Relaxed surfaces of LaIr2Al2 (P4/nmm)

Miller indices refer to the conventional cell with roughly a = 4.3 Å, c = 10.3 Å. A slab's termination, or an adsorbate's site, needn't be the most stable one. Unless it was free, the lattice is the bulk crystal's, which may come from another functional.

A (001) slab (8 Al, 8 Ir and 4 La atoms), relaxed in r2SCAN with the first 10 atoms held:
20
Lattice="4.296 0 0 0 4.296 0 0 0 34.8737" pbc="T T F"
Ir 1.074 1.074 12.802
Al 3.222 1.074 14.154
Al 1.074 3.222 14.154
Ir 3.222 3.222 15.506
La 1.074 1.074 16.819
Al 3.222 3.222 18.054
Ir 3.222 1.074 19.271
Ir 1.074 3.222 19.271
Al 1.074 1.074 20.487
La 3.222 3.222 21.722
Al 3.222 3.222 7.96
Ir 3.222 1.074 9.062
Ir 1.074 3.222 9.062
Al 1.074 1.074 10.236
La 3.222 3.222 11.446
Ir 1.074 1.074 23.068
Al 3.222 1.074 24.394
Al 1.074 3.222 24.394
Ir 3.222 3.222 25.828
La 1.074 1.074 26.794

A (113) slab (20 Al, 20 Ir and 10 La atoms), relaxed in r2SCAN with the first 18 atoms held:
50
Lattice="6.0755 0 0 3.0378 13.7037 0 0 0 26.5801" pbc="T T F"
Ir 1.519 5.623 11.458
Ir 4.557 5.623 11.458
Al 3.038 3.704 11.784
La 6.076 8.464 11.954
Ir 3.038 13.485 12.357
Al 4.557 11.465 12.593
Al 7.594 11.465 12.593
Ir 3.038 9.445 12.828
La 3.038 0.762 13.231
Al 6.076 5.521 13.402
Ir 1.519 3.603 13.727
Ir 4.557 3.603 13.727
Al 6.076 1.684 14.052
La 3.038 6.444 14.223
Ir 6.076 11.464 14.626
Al 4.557 9.445 14.861
Al 7.594 9.445 14.861
Ir 6.076 7.425 15.096
Al 1.425 1.59 8.31
Al 4.65 1.589 8.31
Ir 6.074 3.603 8.274
Ir 3.037 13.32 8.442
La 3.038 4.699 8.66
Al 6.075 9.311 8.878
Ir 1.724 7.602 9.219
Ir 4.351 7.602 9.219
Al 6.076 5.843 9.446
La 3.037 10.457 9.674
Ir 3.037 1.728 10.16
Al 4.592 13.365 10.321
Al 7.558 13.365 10.321
Ir 6.075 11.296 10.549
La 6.076 2.845 10.963
Al 3.038 7.568 11.245
La 3.038 12.397 15.539
Al 3.038 3.521 15.681
Ir 1.508 1.646 16.023
Ir 4.568 1.646 16.023
Al 6.076 13.382 16.242
La 6.076 4.491 16.497
Ir 3.038 9.495 16.948
Al 4.466 7.496 16.992
Al 7.685 7.497 16.991
Ir 3.037 5.5 17.118
La 6.076 10.529 17.731
Al 6.076 1.341 17.934
Ir 4.544 13.133 18.148
Ir 7.608 13.133 18.148
Al 3.038 11.295 18.716
La 3.038 1.77 18.772

A (102) slab (16 Al, 16 Ir and 8 La atoms), relaxed in r2SCAN with the first 13 atoms held:
40
Lattice="4.296 0 0 0 13.3628 0 0 0 28.801" pbc="T T F"
Al 3.222 0.466 12.755
La 3.222 3.889 12.824
Ir 3.222 7.148 12.755
Ir 3.222 11.412 13.531
Ir 1.074 1.502 13.625
La 1.074 9.025 14.332
Ir 1.074 5.767 14.4
Al 1.074 12.448 14.4
Al 3.222 6.698 15.183
Al 1.074 3.454 15.263
Ir 3.222 4.385 16.046
Al 3.222 11.067 16.046
La 3.222 1.127 16.115
Ir 1.074 11.382 8.142
Al 3.222 12.438 8.56
Al 1.074 9.07 8.653
Ir 3.222 9.92 9.469
Al 3.222 3.202 9.605
La 3.222 6.602 9.634
Ir 3.222 0.851 10.313
Ir 1.074 4.281 10.353
La 1.074 11.834 10.94
Al 1.074 1.852 11.089
Ir 1.074 8.471 11.059
Al 3.222 9.479 11.869
Al 1.074 6.186 11.979
Ir 3.222 8.658 16.763
Ir 1.074 12.103 16.977
La 1.074 6.276 17.603
Ir 1.074 3.023 17.692
Al 1.074 9.677 17.664
Al 3.222 4.001 18.466
Al 1.074 0.639 18.667
Ir 3.222 1.673 19.262
Al 3.222 8.311 19.308
La 3.222 11.62 19.417
Ir 3.222 5.921 20.034
Ir 1.074 9.365 20.055
La 1.074 3.128 20.673
Al 1.074 6.937 20.741

A (111) slab (32 Al, 32 Ir and 16 La atoms), relaxed in r2SCAN:
80
Lattice="6.0755 0 0 0 21.3512 0 0 0 27.2887" pbc="T T F"
Ir 1.474 20.308 7.95
Ir 4.601 20.308 7.95
La 0 17.826 8.44
Ir 0 5.85 8.574
Ir 3.038 16.37 8.585
La 3.038 6.891 8.771
Al 3.038 18.792 8.933
Al 0 8.261 8.991
Al 1.565 14.646 9.433
Al 4.51 14.646 9.433
Al 1.391 4.015 9.488
Al 4.684 4.015 9.488
La 3.038 0.876 9.639
Al 3.038 10.517 9.583
Al 0 21.262 9.581
La 0 11.663 10.094
Ir 3.038 12.877 10.322
Ir 0 2.226 10.441
Ir 1.546 8.958 10.729
Ir 4.529 8.958 10.729
Ir 1.496 19.594 10.735
Ir 4.58 19.594 10.735
Ir 3.038 4.898 11.11
Ir 0 15.506 11.127
La 3.038 16.814 11.426
La 0 6.181 11.508
Al 0 17.95 11.79
Al 3.038 7.331 11.903
Al 1.518 3.155 12.227
Al 4.557 3.155 12.227
Al 1.562 13.8 12.215
Al 4.513 13.8 12.215
Al 3.038 20.379 12.476
Al 0 9.64 12.568
La 0 0.202 12.85
La 3.038 10.895 12.922
Ir 3.038 1.431 13.234
Ir 0 12.09 13.222
Ir 1.509 18.768 13.588
Ir 4.567 18.768 13.588
Ir 1.529 8.073 13.701
Ir 4.547 8.073 13.701
Ir 0 4.059 14.055
Ir 3.038 14.75 14.066
La 3.038 5.287 14.438
La 0 15.946 14.367
Al 3.038 17.2 14.721
Al 0 6.461 14.813
Al 1.52 2.334 15.062
Al 4.556 2.334 15.062
Al 1.475 13.041 15.074
Al 4.6 13.041 15.074
Al 0 19.51 15.386
Al 3.038 8.891 15.499
La 3.038 20.659 15.781
La 0 10.026 15.863
Ir 0 0.592 16.179
Ir 3.038 11.334 16.162
Ir 1.542 7.247 16.553
Ir 4.534 7.247 16.553
Ir 1.492 17.882 16.56
Ir 4.584 17.882 16.56
Ir 3.038 3.263 16.848
Ir 0 13.963 16.967
La 3.038 15.177 17.195
La 0 4.614 17.65
Al 3.038 5.579 17.708
Al 0 16.323 17.706
Al 1.647 1.474 17.8
Al 4.429 1.474 17.8
Al 1.472 12.194 17.856
Al 4.603 12.194 17.856
Al 3.038 18.58 18.297
Al 0 8.049 18.356
La 0 19.949 18.517
Ir 0 10.471 18.704
Ir 3.038 20.99 18.714
La 3.038 9.015 18.849
Ir 1.563 6.532 19.339
Ir 4.512 6.532 19.339

A (104) slab (20 Al, 20 Ir and 10 La atoms), relaxed in r2SCAN with the first 15 atoms held:
50
Lattice="4.296 0 0 0 20.0009 0 0 0 26.6938" pbc="T T F"
Al 3.222 6.782 12.225
La 1.074 9.259 12.187
Ir 3.222 11.777 12.216
Ir 3.222 4.314 12.279
Al 3.222 14.315 12.279
Al 1.074 0.001 13.432
Ir 1.074 2.469 13.378
Al 1.074 12.469 13.378
Ir 1.074 15.006 13.441
La 3.222 17.524 13.47
Al 3.222 3.091 14.423
La 1.074 5.568 14.385
Ir 3.222 8.086 14.415
Ir 3.222 0.623 14.477
Al 3.222 10.623 14.477
Ir 3.222 19.159 8.042
Al 3.222 1.528 8.106
Al 1.074 7.449 9.046
Al 1.074 19.763 9.025
Ir 1.074 2.399 9.107
La 3.222 4.738 9.14
Ir 1.074 9.848 9.253
La 1.074 12.972 10.017
Ir 3.222 7.944 10.067
Al 3.222 10.489 10.072
Ir 3.222 15.324 10.095
Al 3.222 17.88 10.088
Ir 1.074 6.094 11.116
Al 1.074 16.072 11.138
Al 1.074 3.637 11.243
La 3.222 1.116 11.265
Ir 1.074 18.582 11.317
Al 1.074 8.734 15.577
Ir 1.074 11.238 15.617
Al 1.074 16.305 15.637
Ir 1.074 18.806 15.648
La 3.222 13.778 15.731
La 1.074 2.048 16.583
Ir 3.222 4.454 16.57
Al 3.222 6.975 16.703
Al 3.222 19.504 16.668
Ir 3.222 16.984 16.783
Al 1.074 5.265 17.617
Ir 1.074 7.728 17.762
La 3.222 10.062 17.845
Al 1.074 12.503 17.793
Ir 1.074 15.095 17.807
Ir 3.222 13.179 18.587
La 1.074 18.022 18.56
Al 3.222 15.571 18.893

A (201) slab (20 Al, 20 Ir and 10 La atoms), relaxed in r2SCAN:
50
Lattice="4.296 0 0 0 20.9146 0 0 0 26.1511" pbc="T T F"
Al 3.222 4.862 8.071
Ir 1.074 6.117 8.339
Al 1.074 8.668 8.437
La 3.222 18.12 8.528
Al 3.222 0.538 8.85
Ir 3.222 9.759 9.028
Ir 1.074 20.199 9.036
La 1.074 11.997 9.42
Ir 3.222 2.971 9.693
Al 1.074 4.31 9.978
Al 3.222 14.96 9.984
Ir 1.074 16.197 10.123
La 3.222 7.025 10.38
Al 1.074 18.564 10.822
Ir 1.074 9.367 10.999
Ir 3.222 19.811 11.007
La 1.074 1.307 11.314
Al 3.222 10.581 11.291
Ir 3.222 13.082 11.635
Al 3.222 3.921 12.013
Al 1.074 14.405 12.026
Ir 1.074 5.219 12.353
La 3.222 16.923 12.591
Al 1.074 7.671 12.817
Ir 3.222 8.877 13.046
Ir 1.074 19.406 13.105
Al 3.222 20.612 13.334
La 1.074 11.36 13.56
Ir 3.222 2.15 13.798
Al 1.074 3.448 14.138
Al 3.222 13.879 14.125
Ir 1.074 15.202 14.516
La 3.222 6.062 14.837
Al 1.074 17.702 14.86
Ir 1.074 8.472 15.144
Ir 3.222 18.916 15.152
Al 3.222 9.719 15.329
La 1.074 0.343 15.771
Ir 3.222 12.086 16.028
Al 3.222 3.059 16.173
Al 1.074 13.323 16.167
Ir 1.074 4.397 16.458
La 3.222 16.286 16.731
Ir 3.222 8.085 17.115
Ir 1.074 18.524 17.123
Al 1.074 6.831 17.301
La 1.074 10.163 17.623
Al 3.222 19.615 17.714
Ir 3.222 1.251 17.812
Al 1.074 2.507 18.08
